Relaxed structures from a DFT study of CH3CHO adsorbed on Ru(10-15)

They can include metastable forms and reference structures, such as a clean host or a free molecule. Learned potentials proposed many of the starting structures, and made any amorphous part.

A slab (C2H4ORu80), relaxed in rev-vdW-DF2 with the first 40 atoms held:
87
Lattice="12.5651 0 0 -1.1695 10.7792 0 0 0 25" pbc="T T F"
Ru 6.883 0.747 6
Ru 6.591 3.442 6
Ru 6.299 6.136 6
Ru 6.006 8.831 6
Ru 0.308 0.034 6.134
Ru 0.016 2.728 6.134
Ru -0.276 5.423 6.134
Ru -0.569 8.118 6.134
Ru 4.544 1.856 6.803
Ru 4.252 4.551 6.803
Ru 3.96 7.246 6.803
Ru 3.667 9.941 6.803
Ru 10.535 1.143 6.937
Ru 10.242 3.838 6.937
Ru 9.95 6.533 6.937
Ru 9.657 9.227 6.937
Ru 2.498 0.271 7.607
Ru 2.205 2.966 7.607
Ru 1.913 5.661 7.607
Ru 1.621 8.355 7.607
Ru 8.196 2.252 7.741
Ru 7.903 4.947 7.741
Ru 7.611 7.642 7.741
Ru 7.318 10.337 7.741
Ru 0.159 1.381 8.411
Ru -0.134 4.075 8.411
Ru -0.426 6.77 8.411
Ru -0.718 9.465 8.411
Ru 6.149 0.667 8.544
Ru 5.857 3.362 8.544
Ru 5.564 6.057 8.544
Ru 5.272 8.752 8.544
Ru 10.385 2.49 9.214
Ru 10.092 5.185 9.214
Ru 9.8 7.88 9.214
Ru 9.508 10.574 9.214
Ru 3.81 1.777 9.348
Ru 3.518 4.471 9.348
Ru 3.225 7.166 9.348
Ru 2.933 9.861 9.348
Ru 8.347 0.908 10.006
Ru 8.06 3.601 10.011
Ru 7.764 6.292 10.007
Ru 7.468 8.989 10.003
Ru 1.765 0.195 10.116
Ru 1.477 2.887 10.114
Ru 1.182 5.588 10.114
Ru 0.891 8.276 10.118
Ru 6.005 2.015 10.792
Ru 5.71 4.711 10.795
Ru 5.416 7.404 10.795
Ru 5.123 10.098 10.794
Ru 11.97 1.302 10.941
Ru 11.677 3.987 10.937
Ru 11.386 6.689 10.941
Ru 11.099 9.378 10.946
Ru 3.931 0.426 11.645
Ru 3.639 3.124 11.642
Ru 3.346 5.816 11.643
Ru 3.051 8.51 11.647
Ru 9.636 2.4 11.744
Ru 9.339 5.107 11.742
Ru 9.047 7.792 11.711
Ru 8.75 10.487 11.723
Ru 1.616 1.569 12.322
Ru 1.295 4.234 12.317
Ru 0.979 6.927 12.336
Ru 0.722 9.617 12.322
Ru 7.553 0.819 12.467
Ru 7.257 3.514 12.47
Ru 6.967 6.209 12.469
Ru 6.669 8.905 12.468
Ru 11.91 2.672 13.085
Ru 11.597 5.308 13.086
Ru 11.336 8.079 13.128
Ru 11.025 10.727 13.131
Ru 5.323 1.941 13.229
Ru 5.033 4.635 13.232
Ru 4.74 7.33 13.229
Ru 4.449 10.027 13.23
C 10.371 9.818 14.882
O 10.659 8.528 14.958
H 11.327 10.527 15.028
H 8.27 9.767 15.236
H 10.189 0.581 15.551
C 9.16 10.275 15.642
H 9.258 10.002 16.707

A slab (C2H4ORu80), relaxed in rev-vdW-DF2 with the first 40 atoms held:
87
Lattice="12.5651 0 0 -1.1695 10.7792 0 0 0 25" pbc="T T F"
Ru 6.883 0.747 6
Ru 6.591 3.442 6
Ru 6.299 6.136 6
Ru 6.006 8.831 6
Ru 0.308 0.034 6.134
Ru 0.016 2.728 6.134
Ru -0.276 5.423 6.134
Ru -0.569 8.118 6.134
Ru 4.544 1.856 6.803
Ru 4.252 4.551 6.803
Ru 3.96 7.246 6.803
Ru 3.667 9.941 6.803
Ru 10.535 1.143 6.937
Ru 10.242 3.838 6.937
Ru 9.95 6.533 6.937
Ru 9.657 9.227 6.937
Ru 2.498 0.271 7.607
Ru 2.205 2.966 7.607
Ru 1.913 5.661 7.607
Ru 1.621 8.355 7.607
Ru 8.196 2.252 7.741
Ru 7.903 4.947 7.741
Ru 7.611 7.642 7.741
Ru 7.318 10.337 7.741
Ru 0.159 1.381 8.411
Ru -0.134 4.075 8.411
Ru -0.426 6.77 8.411
Ru -0.718 9.465 8.411
Ru 6.149 0.667 8.544
Ru 5.857 3.362 8.544
Ru 5.564 6.057 8.544
Ru 5.272 8.752 8.544
Ru 10.385 2.49 9.214
Ru 10.092 5.185 9.214
Ru 9.8 7.88 9.214
Ru 9.508 10.574 9.214
Ru 3.81 1.777 9.348
Ru 3.518 4.471 9.348
Ru 3.225 7.166 9.348
Ru 2.933 9.861 9.348
Ru 8.347 0.904 10.007
Ru 8.054 3.602 10.006
Ru 7.767 6.295 10.011
Ru 7.469 8.987 10.007
Ru 1.764 0.193 10.12
Ru 1.472 2.886 10.115
Ru 1.185 5.58 10.115
Ru 0.891 8.283 10.114
Ru 6.001 2.013 10.793
Ru 5.712 4.711 10.792
Ru 5.419 7.407 10.795
Ru 5.124 10.099 10.795
Ru 11.681 3.99 10.947
Ru 11.384 6.68 10.937
Ru 11.093 9.386 10.944
Ru 11.979 1.296 10.953
Ru 3.923 0.425 11.648
Ru 3.64 3.122 11.644
Ru 3.346 5.819 11.641
Ru 3.055 8.511 11.641
Ru 9.619 2.403 11.719
Ru 9.341 5.092 11.741
Ru 9.046 7.8 11.741
Ru 8.757 10.482 11.704
Ru 1.597 1.536 12.322
Ru 1.328 4.26 12.32
Ru 1 6.93 12.317
Ru 0.688 9.619 12.334
Ru 7.544 0.823 12.468
Ru 7.261 3.513 12.468
Ru 6.964 6.208 12.47
Ru 6.674 8.903 12.47
Ru 11.625 5.378 13.079
Ru 11.303 7.997 13.086
Ru 11.047 10.769 13.131
Ru 5.325 1.942 13.229
Ru 11.887 2.658 13.167
Ru 5.029 4.637 13.229
Ru 4.74 7.33 13.232
Ru 4.446 10.025 13.229
H -0.02 3.283 14.822
O 11.509 0.257 14.928
C 11.094 1.546 14.869
H 10.002 1.669 14.885
C 11.925 2.576 15.554
H 0.168 2.129 16.147
H 11.327 3.293 16.13

A slab (C2H4ORu80), relaxed in rev-vdW-DF2 with the first 40 atoms held:
87
Lattice="12.5651 0 0 -1.1695 10.7792 0 0 0 25" pbc="T T F"
Ru 6.883 0.747 6
Ru 6.591 3.442 6
Ru 6.299 6.136 6
Ru 6.006 8.831 6
Ru 0.308 0.034 6.134
Ru 0.016 2.728 6.134
Ru -0.276 5.423 6.134
Ru -0.569 8.118 6.134
Ru 4.544 1.856 6.803
Ru 4.252 4.551 6.803
Ru 3.96 7.246 6.803
Ru 3.667 9.941 6.803
Ru 10.535 1.143 6.937
Ru 10.242 3.838 6.937
Ru 9.95 6.533 6.937
Ru 9.657 9.227 6.937
Ru 2.498 0.271 7.607
Ru 2.205 2.966 7.607
Ru 1.913 5.661 7.607
Ru 1.621 8.355 7.607
Ru 8.196 2.252 7.741
Ru 7.903 4.947 7.741
Ru 7.611 7.642 7.741
Ru 7.318 10.337 7.741
Ru 0.159 1.381 8.411
Ru -0.134 4.075 8.411
Ru -0.426 6.77 8.411
Ru -0.718 9.465 8.411
Ru 6.149 0.667 8.544
Ru 5.857 3.362 8.544
Ru 5.564 6.057 8.544
Ru 5.272 8.752 8.544
Ru 10.385 2.49 9.214
Ru 10.092 5.185 9.214
Ru 9.8 7.88 9.214
Ru 9.508 10.574 9.214
Ru 3.81 1.777 9.348
Ru 3.518 4.471 9.348
Ru 3.225 7.166 9.348
Ru 2.933 9.861 9.348
Ru 8.344 0.904 10.011
Ru 8.058 3.604 10.014
Ru 7.765 6.298 10.009
Ru 7.469 8.991 10.011
Ru 1.763 0.191 10.112
Ru 1.472 2.889 10.113
Ru 1.184 5.582 10.113
Ru 0.89 8.275 10.111
Ru 5.986 2.029 10.808
Ru 5.709 4.708 10.788
Ru 5.42 7.409 10.791
Ru 5.114 10.092 10.804
Ru 11.967 1.298 10.935
Ru 11.678 3.995 10.934
Ru 11.385 6.69 10.934
Ru 11.094 9.382 10.933
Ru 3.912 0.413 11.598
Ru 3.631 3.114 11.641
Ru 3.057 8.513 11.65
Ru 9.62 2.405 11.744
Ru 9.339 5.106 11.742
Ru 3.347 5.814 11.66
Ru 9.047 7.799 11.74
Ru 8.748 10.491 11.742
Ru 1.578 1.533 12.316
Ru 1.284 4.23 12.326
Ru 0.997 6.92 12.325
Ru 0.701 9.618 12.32
Ru 7.586 0.829 12.45
Ru 7.276 3.538 12.469
Ru 6.969 6.21 12.468
Ru 6.662 8.913 12.476
Ru 11.887 2.653 13.079
Ru 11.598 5.35 13.079
Ru 11.306 8.044 13.079
Ru 11.011 10.736 13.08
Ru 5.042 4.643 13.22
Ru 4.745 7.334 13.225
Ru 5.288 1.969 13.287
Ru 4.445 9.963 13.286
O 5.221 0.536 14.822
C 6.042 1.574 15.22
H 7.112 1.32 15.263
H 4.457 2.671 16.193
C 5.513 2.408 16.351
H 6.103 3.332 16.438
H 5.59 1.858 17.306

A slab (C2H4ORu80), relaxed in rev-vdW-DF2 with the first 40 atoms held:
87
Lattice="12.5651 0 0 -1.1695 10.7792 0 0 0 25" pbc="T T F"
Ru 6.883 0.747 6
Ru 6.591 3.442 6
Ru 6.299 6.136 6
Ru 6.006 8.831 6
Ru 0.308 0.034 6.134
Ru 0.016 2.728 6.134
Ru -0.276 5.423 6.134
Ru -0.569 8.118 6.134
Ru 4.544 1.856 6.803
Ru 4.252 4.551 6.803
Ru 3.96 7.246 6.803
Ru 3.667 9.941 6.803
Ru 10.535 1.143 6.937
Ru 10.242 3.838 6.937
Ru 9.95 6.533 6.937
Ru 9.657 9.227 6.937
Ru 2.498 0.271 7.607
Ru 2.205 2.966 7.607
Ru 1.913 5.661 7.607
Ru 1.621 8.355 7.607
Ru 8.196 2.252 7.741
Ru 7.903 4.947 7.741
Ru 7.611 7.642 7.741
Ru 7.318 10.337 7.741
Ru 0.159 1.381 8.411
Ru -0.134 4.075 8.411
Ru -0.426 6.77 8.411
Ru -0.718 9.465 8.411
Ru 6.149 0.667 8.544
Ru 5.857 3.362 8.544
Ru 5.564 6.057 8.544
Ru 5.272 8.752 8.544
Ru 10.385 2.49 9.214
Ru 10.092 5.185 9.214
Ru 9.8 7.88 9.214
Ru 9.508 10.574 9.214
Ru 3.81 1.777 9.348
Ru 3.518 4.471 9.348
Ru 3.225 7.166 9.348
Ru 2.933 9.861 9.348
Ru 8.349 0.906 10.01
Ru 8.057 3.6 10.009
Ru 7.764 6.291 10.008
Ru 7.469 8.992 10.008
Ru 1.766 0.188 10.121
Ru 1.474 2.889 10.114
Ru 1.185 5.578 10.114
Ru 0.887 8.279 10.115
Ru 6.002 2.015 10.794
Ru 5.711 4.709 10.795
Ru 5.417 7.406 10.794
Ru 5.126 10.1 10.793
Ru 11.966 1.301 10.937
Ru 11.677 3.995 10.942
Ru 11.096 9.385 10.945
Ru 11.39 6.688 10.952
Ru 3.92 0.427 11.647
Ru 3.637 3.119 11.645
Ru 3.349 5.809 11.642
Ru 3.051 8.511 11.65
Ru 9.627 2.412 11.742
Ru 9.346 5.1 11.722
Ru 9.039 7.803 11.724
Ru 8.749 10.493 11.739
Ru 1.572 1.539 12.325
Ru 1.274 4.24 12.327
Ru 1.049 6.913 12.305
Ru 0.706 9.625 12.331
Ru 7.547 0.819 12.471
Ru 7.257 3.515 12.47
Ru 6.961 6.211 12.47
Ru 6.672 8.905 12.469
Ru 11.886 2.653 13.085
Ru 11.627 5.361 13.131
Ru 11.301 8.03 13.13
Ru 10.996 10.758 13.082
Ru 5.32 1.939 13.23
Ru 5.033 4.634 13.231
Ru 4.74 7.33 13.229
Ru 4.442 10.025 13.229
H 9.281 7.01 14.646
O 11.339 6.665 14.802
C 10.249 7.48 14.882
H 9.46 9.231 15.826
C 10.254 8.488 15.994
H 11.225 9.001 16.069
H 10.06 7.989 16.96

A slab (C2H4ORu80), relaxed in rev-vdW-DF2 with the first 40 atoms held:
87
Lattice="12.5651 0 0 -1.1695 10.7792 0 0 0 25" pbc="T T F"
Ru 6.883 0.747 6
Ru 6.591 3.442 6
Ru 6.299 6.136 6
Ru 6.006 8.831 6
Ru 0.308 0.034 6.134
Ru 0.016 2.728 6.134
Ru -0.276 5.423 6.134
Ru -0.569 8.118 6.134
Ru 4.544 1.856 6.803
Ru 4.252 4.551 6.803
Ru 3.96 7.246 6.803
Ru 3.667 9.941 6.803
Ru 10.535 1.143 6.937
Ru 10.242 3.838 6.937
Ru 9.95 6.533 6.937
Ru 9.657 9.227 6.937
Ru 2.498 0.271 7.607
Ru 2.205 2.966 7.607
Ru 1.913 5.661 7.607
Ru 1.621 8.355 7.607
Ru 8.196 2.252 7.741
Ru 7.903 4.947 7.741
Ru 7.611 7.642 7.741
Ru 7.318 10.337 7.741
Ru 0.159 1.381 8.411
Ru -0.134 4.075 8.411
Ru -0.426 6.77 8.411
Ru -0.718 9.465 8.411
Ru 6.149 0.667 8.544
Ru 5.857 3.362 8.544
Ru 5.564 6.057 8.544
Ru 5.272 8.752 8.544
Ru 10.385 2.49 9.214
Ru 10.092 5.185 9.214
Ru 9.8 7.88 9.214
Ru 9.508 10.574 9.214
Ru 3.81 1.777 9.348
Ru 3.518 4.471 9.348
Ru 3.225 7.166 9.348
Ru 2.933 9.861 9.348
Ru 8.35 0.904 10.006
Ru 8.054 3.6 10.011
Ru 7.755 6.295 10.023
Ru 7.466 8.99 10.012
Ru 1.77 0.191 10.114
Ru 1.476 2.885 10.114
Ru 1.183 5.581 10.113
Ru 0.894 8.277 10.115
Ru 6.001 2.022 10.788
Ru 5.706 4.71 10.787
Ru 5.413 7.403 10.768
Ru 5.125 10.094 10.79
Ru 11.967 1.298 10.935
Ru 11.678 3.993 10.934
Ru 11.379 6.689 10.935
Ru 11.09 9.383 10.937
Ru 3.343 5.826 11.63
Ru 3.925 0.428 11.654
Ru 9.624 2.407 11.745
Ru 3.629 3.123 11.656
Ru 9.326 5.105 11.743
Ru 9.03 7.796 11.745
Ru 3.061 8.503 11.653
Ru 8.752 10.492 11.739
Ru 1.577 1.534 12.326
Ru 1.284 4.229 12.319
Ru 0.987 6.922 12.321
Ru 0.699 9.619 12.324
Ru 7.554 0.821 12.461
Ru 7.29 3.501 12.468
Ru 6.955 6.21 12.474
Ru 6.647 8.884 12.475
Ru 11.886 2.652 13.079
Ru 11.592 5.348 13.08
Ru 11.302 8.043 13.08
Ru 11.013 10.738 13.081
Ru 5.324 1.923 13.217
Ru 4.447 10.054 13.222
Ru 4.987 4.581 13.307
Ru 4.715 7.355 13.306
C 4.347 5.466 15.05
H 5.392 4.901 15.18
O 4.437 6.784 15.187
H 2.262 5.232 15.453
H 3.204 3.72 15.64
C 3.216 4.806 15.8
H 3.318 5.014 16.879
